Relaxed surfaces of Rh17Gd7 (P-43m)

Miller indices refer to the conventional cell with roughly a = 7.5 Å. A slab's termination, or an adsorbate's site, needn't be the most stable one. Unless it was free, the lattice is the bulk crystal's, which may come from another functional.

A (100) slab (14 Gd and 34 Rh atoms, net moment 94.6 μB), relaxed in r2SCAN with the first 18 atoms held:
48
Lattice="7.4829 0 0 0 7.4829 0 0 0 29.2784" pbc="T T F"
Rh 0 0 12.379
Gd 3.741 3.741 12.379
Rh 4.689 0.937 13.317
Rh 6.546 2.794 13.317
Rh 0.937 4.689 13.317
Rh 2.794 6.546 13.317
Gd 1.726 1.726 14.105
Gd 5.757 5.757 14.105
Rh 6.546 0.937 15.173
Rh 4.665 2.818 15.198
Rh 2.818 4.665 15.198
Rh 0.937 6.546 15.173
Gd 3.741 0 16.121
Gd 0 3.741 16.121
Rh 2.818 2.818 17.044
Rh 4.665 4.665 17.044
Rh 0.937 0.937 17.069
Rh 6.546 6.546 17.069
Rh 6.534 0.949 7.835
Rh 0.949 6.534 7.835
Rh 4.705 2.778 7.9
Rh 2.778 4.705 7.9
Gd 3.741 0 8.498
Gd 0 3.741 8.498
Rh 0.948 0.948 9.611
Rh 2.813 2.813 9.647
Rh 4.67 4.67 9.647
Rh 6.535 6.535 9.611
Gd 5.725 1.758 10.581
Gd 1.758 5.725 10.581
Rh 2.788 0.888 11.42
Rh 0.888 2.788 11.42
Rh 6.595 4.695 11.42
Rh 4.695 6.595 11.42
Gd 5.724 1.759 18.113
Gd 1.759 5.724 18.113
Rh 2.787 0.92 18.927
Rh 0.92 2.787 18.927
Rh 6.563 4.696 18.927
Rh 4.696 6.563 18.927
Rh 0 0 19.718
Gd 3.741 3.741 19.888
Rh 4.681 1.005 20.748
Rh 6.478 2.802 20.748
Rh 1.005 4.681 20.748
Rh 2.802 6.478 20.748
Gd 1.456 1.456 21.423
Gd 6.027 6.027 21.423

A (100) slab (28 Gd and 68 Rh atoms, net moment 189.3 μB), relaxed in r2SCAN with the first 44 atoms held:
96
Lattice="7.4829 0 0 0 14.9658 0 0 0 30.3458" pbc="T T F"
Rh 6.546 0.937 12.379
Rh 4.665 2.818 12.355
Rh 2.818 4.665 12.355
Rh 0.937 6.546 12.379
Rh 6.546 8.42 12.379
Rh 4.665 10.301 12.355
Rh 2.818 12.147 12.355
Rh 0.937 14.029 12.379
Gd 1.726 1.726 13.447
Gd 5.757 5.757 13.447
Gd 1.726 9.209 13.447
Gd 5.757 13.24 13.447
Rh 4.689 0.937 14.236
Rh 6.546 2.794 14.236
Rh 0.937 4.689 14.236
Rh 2.794 6.546 14.236
Rh 4.689 8.42 14.236
Rh 6.546 10.277 14.236
Rh 0.937 12.172 14.236
Rh 2.794 14.029 14.236
Rh 0 0 15.173
Gd 3.741 3.741 15.173
Rh 0 7.483 15.173
Gd 3.741 11.224 15.173
Rh 2.794 0.937 16.11
Rh 0.937 2.794 16.11
Rh 6.546 4.689 16.11
Rh 4.689 6.546 16.11
Rh 2.794 8.42 16.11
Rh 0.937 10.277 16.11
Rh 6.546 12.172 16.11
Rh 4.689 14.029 16.11
Gd 5.757 1.726 16.899
Gd 1.726 5.757 16.899
Gd 5.757 9.209 16.899
Gd 1.726 13.24 16.899
Rh 0.937 0.937 17.967
Rh 2.818 2.818 17.991
Rh 4.665 4.665 17.991
Rh 6.546 6.546 17.967
Rh 0.937 8.42 17.967
Rh 2.818 10.301 17.991
Rh 4.665 12.147 17.991
Rh 6.546 14.029 17.967
Gd 3.951 11.312 7.93
Rh 7.247 0.095 8.328
Rh 2.7 0.804 8.707
Rh 0.794 2.668 8.69
Rh 6.629 4.666 8.748
Rh 4.691 6.526 8.727
Rh 3.041 8.523 8.714
Rh 1.035 10.406 8.7
Rh 6.553 12.129 8.66
Rh 4.669 14.103 8.673
Gd 5.415 2.047 9.224
Gd 1.929 5.57 9.37
Gd 5.965 9.018 9.385
Gd 1.689 13.236 9.483
Rh 2.749 2.804 10.496
Rh 4.658 4.681 10.539
Rh 6.604 6.493 10.545
Rh 1.058 8.396 10.471
Rh 4.675 12.153 10.546
Rh 0.874 0.946 10.563
Rh 2.837 10.324 10.551
Rh 6.471 14.028 10.558
Gd 3.745 0.027 11.418
Gd 7.464 3.706 11.408
Gd 3.771 7.498 11.418
Gd 7.465 11.208 11.425
Gd 3.712 0.015 18.928
Gd 0.018 3.725 18.921
Gd 3.738 7.51 18.928
Gd 0.019 11.189 18.937
Rh 4.646 2.841 19.795
Rh 2.808 4.67 19.8
Rh 1.012 6.545 19.788
Rh 6.609 8.429 19.783
Rh 2.825 12.164 19.807
Rh 0.879 13.976 19.801
Rh 6.425 0.913 19.875
Rh 4.733 10.287 19.85
Gd 5.794 5.753 20.863
Gd 1.518 1.536 20.961
Gd 5.554 13.053 20.976
Gd 2.068 9.53 21.122
Rh 4.442 1.04 21.632
Rh 6.448 2.923 21.646
Rh 4.783 8.287 21.639
Rh 0.854 12.149 21.598
Rh 2.791 14.009 21.618
Rh 0.93 4.646 21.685
Rh 2.814 6.62 21.672
Rh 6.689 10.151 21.656
Rh 0.236 7.577 22.018
Gd 3.532 3.829 22.416

A (111) slab (21 Gd and 51 Rh atoms, net moment 144.6 μB), relaxed in r2SCAN with the first 28 atoms held:
72
Lattice="10.5824 0 0 5.2912 9.1647 0 0 0 28.007" pbc="T T F"
Gd 5.291 3.055 11.676
Gd 10.582 2.819 12.01
Gd 7.732 7.755 12.01
Gd 13.432 7.755 12.01
Rh 10.582 6.11 12.446
Rh 2.638 1.523 12.476
Rh 7.944 1.523 12.476
Rh 5.291 6.118 12.476
Rh 0 0 13.007
Gd 5.291 0 13.007
Gd 2.646 4.582 13.007
Gd 7.937 4.582 13.007
Rh 2.638 0.007 14.62
Rh 7.944 0.007 14.62
Rh 1.325 2.281 14.62
Rh 3.986 2.301 14.634
Rh 6.597 2.301 14.634
Rh 9.257 2.281 14.62
Rh 5.291 4.562 14.634
Rh 10.582 4.594 14.632
Rh 3.979 6.876 14.62
Rh 6.604 6.876 14.62
Rh 9.27 6.868 14.632
Rh 11.895 6.868 14.632
Gd 0 0 15.997
Gd 8.141 4.7 16.331
Gd 13.024 4.7 16.331
Gd 10.582 8.929 16.331
Gd 3.081 1.779 7.781
Gd 7.501 1.779 7.781
Gd 5.291 5.607 7.781
Rh 0 0 8.084
Rh 5.291 0.112 8.151
Rh 2.743 4.526 8.151
Rh 7.84 4.526 8.151
Gd 10.582 3.369 8.676
Gd 8.209 7.48 8.676
Gd 12.956 7.48 8.676
Rh 5.291 3.055 8.912
Rh 1.306 0.754 10.202
Rh 9.276 0.754 10.202
Rh 5.291 7.656 10.202
Rh 3.974 0.746 10.339
Rh 6.609 0.746 10.339
Rh 2.633 3.069 10.339
Rh 7.95 3.069 10.339
Rh 9.264 5.349 10.341
Rh 11.901 5.349 10.341
Rh 3.95 5.35 10.339
Rh 6.632 5.35 10.339
Rh 10.582 7.632 10.341
Rh 5.291 3.055 16.743
Rh 10.582 3.086 16.757
Rh 7.964 7.622 16.757
Rh 13.201 7.622 16.757
Rh 10.582 6.11 17.433
Gd 2.65 1.53 17.563
Gd 7.933 1.53 17.563
Gd 5.291 6.105 17.563
Rh 10.582 1.512 18.799
Rh 6.601 8.409 18.799
Rh 14.564 8.409 18.799
Rh 5.291 1.509 18.867
Rh 3.952 3.828 18.867
Rh 6.63 3.828 18.867
Rh 9.262 3.84 18.855
Rh 11.903 3.84 18.855
Rh 7.957 6.101 18.855
Rh 13.208 6.101 18.855
Rh 9.277 8.388 18.855
Rh 11.888 8.388 18.855
Gd 10.582 6.11 20.111

A (211) slab (28 Gd and 68 Rh atoms, net moment 189.9 μB), relaxed in r2SCAN with the first 36 atoms held:
96
Lattice="10.5824 0 0 0 12.9608 0 0 0 26.8587" pbc="T T F"
Rh 1.305 1.627 11.539
Rh 3.966 1.613 11.519
Rh 6.617 1.613 11.519
Rh 9.277 1.627 11.539
Gd 5.291 11.964 12.056
Rh 0 3.759 12.292
Rh 5.291 3.79 12.301
Rh 0 8.641 12.292
Gd 5.291 8.641 12.292
Rh 2.638 10.253 12.3
Rh 7.944 10.253 12.3
Gd 0 11.63 12.292
Rh 1.313 5.945 13.05
Rh 3.979 5.933 13.059
Rh 6.604 5.933 13.059
Rh 9.27 5.945 13.05
Gd 2.646 0 13.82
Gd 7.937 0 13.82
Rh 0 1.627 13.8
Rh 5.291 1.625 13.832
Rh 2.638 8.11 13.816
Rh 7.944 8.11 13.816
Gd 2.85 3.324 13.938
Gd 7.732 3.324 13.938
Rh 1.325 10.253 14.573
Rh 3.986 10.268 14.594
Rh 6.597 10.268 14.594
Rh 9.257 10.253 14.573
Gd 0 7.644 15.111
Gd 0 4.32 15.347
Rh 5.291 4.32 15.347
Gd 5.291 7.31 15.347
Rh 5.291 12.399 15.347
Rh 2.653 5.933 15.355
Rh 7.929 5.933 15.355
Rh 0 12.43 15.356
Gd 2.699 8.509 7.773
Gd 7.883 8.509 7.773
Rh 5.291 10.374 7.753
Rh 0 10.547 7.77
Rh 2.61 3.803 7.923
Rh 7.973 3.803 7.923
Gd 3.157 12.137 7.951
Gd 7.425 12.137 7.951
Rh 3.957 5.896 8.606
Rh 6.625 5.896 8.606
Rh 1.355 5.987 8.566
Rh 9.228 5.987 8.566
Gd 5.291 3.023 8.954
Gd 0 3.409 9.071
Rh 0 8.174 9.093
Rh 2.657 1.643 9.23
Rh 7.925 1.643 9.23
Rh 5.291 8.077 9.157
Gd 0 12.922 9.274
Rh 5.291 0.129 9.493
Rh 3.972 10.196 10.015
Rh 6.611 10.196 10.015
Rh 1.318 10.251 9.995
Rh 9.264 10.251 9.995
Rh 2.667 12.413 10.735
Rh 7.916 12.413 10.735
Gd 2.683 4.31 10.795
Gd 7.9 4.31 10.795
Rh 0 5.989 10.785
Rh 5.291 5.977 10.771
Gd 2.428 7.62 10.909
Gd 8.155 7.62 10.909
Rh 1.313 1.605 16.118
Rh 9.27 1.605 16.118
Rh 3.981 1.66 16.117
Rh 6.601 1.66 16.117
Rh 5.291 10.243 16.798
Rh 0 10.262 16.801
Gd 2.544 11.886 16.916
Gd 8.038 11.886 16.916
Rh 2.582 3.763 16.954
Rh 8.001 3.763 16.954
Gd 2.615 8.563 17.156
Gd 7.967 8.563 17.156
Rh 1.26 5.98 17.534
Rh 9.322 5.98 17.534
Rh 3.972 5.983 17.56
Rh 6.611 5.983 17.56
Gd 5.291 3.52 18.068
Rh 0 12.835 18.053
Rh 0 8.204 18.324
Rh 5.291 8.154 18.307
Rh 2.616 1.403 18.358
Rh 7.967 1.403 18.358
Gd 0 2.88 18.416
Gd 5.291 12.92 18.397
Rh 3.926 10.382 19
Rh 6.657 10.382 19
Rh 1.31 10.586 19.003
Rh 9.273 10.586 19.003

A (210) slab (28 Gd and 68 Rh atoms, net moment 190 μB), relaxed in r2SCAN with the first 36 atoms held:
96
Lattice="7.4829 0 0 0 16.7323 0 0 0 28.5073" pbc="T T F"
Rh 2.818 2.912 12.092
Rh 4.689 7.112 12.095
Rh 6.546 11.306 12.094
Rh 0.937 15.473 12.085
Gd 1.726 12.614 12.322
Gd 5.757 4.377 12.58
Rh 4.665 1.26 12.918
Rh 2.794 5.436 12.933
Rh 0.937 9.611 12.941
Rh 6.546 13.797 12.924
Rh 0 6.693 13.352
Gd 3.741 15.059 13.352
Rh 0.937 3.775 13.763
Rh 2.794 7.95 13.772
Rh 4.665 12.125 13.787
Rh 6.546 16.321 13.781
Gd 5.757 9.009 14.124
Gd 1.726 0.772 14.383
Rh 6.546 2.08 14.611
Rh 4.689 6.274 14.61
Rh 2.818 10.474 14.613
Rh 0.937 14.645 14.619
Gd 3.741 3.346 15.026
Gd 0 11.713 15.026
Rh 4.689 0.419 15.441
Rh 6.546 4.613 15.44
Rh 0.937 8.781 15.432
Rh 2.818 12.951 15.438
Gd 1.726 5.921 15.668
Gd 5.757 14.416 15.927
Rh 0.937 2.918 16.288
Rh 6.546 7.104 16.27
Rh 4.665 11.3 16.264
Rh 2.794 15.475 16.28
Rh 0 0 16.699
Gd 3.741 8.366 16.699
Rh 0.688 11.024 8.028
Rh 4.447 2.763 8.055
Rh 2.727 7.093 8.147
Gd 1.372 13.862 8.112
Rh 6.525 15.437 8.145
Gd 7.382 8.184 8.394
Gd 3.864 16.715 8.359
Gd 5.397 11.012 8.819
Rh 4.657 13.862 8.811
Rh 6.518 1.206 8.89
Rh 1.012 5.443 8.879
Rh 2.634 9.503 8.923
Gd 1.778 2.58 9.036
Rh 6.58 3.733 9.503
Rh 4.644 8.057 9.582
Rh 2.781 12.042 9.611
Rh 1.014 16.41 9.56
Gd 3.967 5.091 9.789
Rh 7.065 12.836 9.889
Rh 4.686 2.069 10.505
Rh 6.595 6.27 10.47
Rh 0.837 10.469 10.464
Rh 2.847 14.685 10.454
Gd 5.824 15.632 10.809
Gd 1.784 7.41 11.045
Rh 2.852 0.44 11.252
Rh 0.956 4.541 11.281
Rh 6.568 8.757 11.261
Rh 4.659 12.9 11.258
Gd 7.477 1.678 11.686
Gd 3.757 10.041 11.682
Rh 4.693 5.465 17.109
Rh 6.544 9.579 17.142
Rh 0.892 13.885 17.124
Rh 2.778 1.235 17.159
Gd 5.767 2.397 17.471
Gd 1.837 10.877 17.585
Rh 2.875 3.789 17.915
Rh 0.938 7.923 17.874
Rh 6.602 12.084 17.917
Rh 4.681 16.349 17.868
Gd 3.768 13.433 18.431
Gd 0.259 4.991 18.625
Rh 0.862 2.017 18.77
Rh 4.743 10.421 18.841
Rh 2.933 6.331 18.898
Rh 6.418 14.602 18.895
Gd 1.493 15.934 19.113
Rh 4.811 4.594 19.479
Gd 5.655 7.67 19.453
Rh 2.74 8.903 19.473
Rh 1.021 12.899 19.541
Rh 6.356 0.449 19.555
Rh 0.11 9.961 19.609
Gd 3.614 1.812 19.97
Rh 6.434 2.897 20.301
Rh 0.853 7.314 20.322
Rh 2.817 11.332 20.278
Rh 4.268 15.631 20.273
Gd 6.101 12.038 20.669

A (110) slab (14 Gd and 34 Rh atoms, net moment 95 μB), relaxed in r2SCAN with the first 16 atoms held:
48
Lattice="7.4829 0 0 0 10.5824 0 0 0 25.7655" pbc="T T F"
Rh 0.937 2.638 11.444
Rh 4.665 5.291 11.437
Rh 0.937 7.944 11.444
Rh 4.689 0 11.457
Gd 1.726 0 12.572
Rh 6.546 1.313 12.769
Gd 3.741 2.646 12.777
Rh 6.546 3.979 12.784
Rh 6.546 6.604 12.784
Gd 3.741 7.937 12.777
Rh 6.546 9.27 12.769
Gd 1.726 5.291 12.981
Rh 4.665 0 14.117
Rh 0.937 2.653 14.11
Rh 4.689 5.291 14.097
Rh 0.937 7.929 14.11
Gd 1.343 0 8.188
Rh 4.782 0 8.902
Rh 0.833 2.624 8.908
Rh 4.828 5.291 8.942
Rh 0.833 7.958 8.908
Gd 5.628 2.48 9.874
Gd 5.628 8.102 9.874
Gd 0.1 5.291 10.036
Rh 2.815 1.34 10.178
Rh 2.84 3.965 10.158
Rh 2.84 6.618 10.158
Rh 2.815 9.242 10.178
Rh 7.31 0 10.358
Rh 0.008 5.291 15.177
Rh 2.83 1.325 15.387
Gd 5.741 2.854 15.419
Gd 5.741 7.729 15.419
Rh 2.83 9.257 15.387
Rh 2.754 3.97 15.463
Rh 2.754 6.613 15.463
Gd 0.2 0 15.64
Rh 4.713 0 16.681
Rh 0.826 2.679 16.751
Rh 4.525 5.291 16.827
Rh 0.826 7.904 16.751
Gd 1.323 5.291 17.663
Gd 3.558 2.331 17.87
Gd 3.558 8.251 17.87
Rh 6.487 1.306 17.976
Rh 6.288 3.907 17.984
Rh 6.288 6.676 17.984
Rh 6.487 9.277 17.976
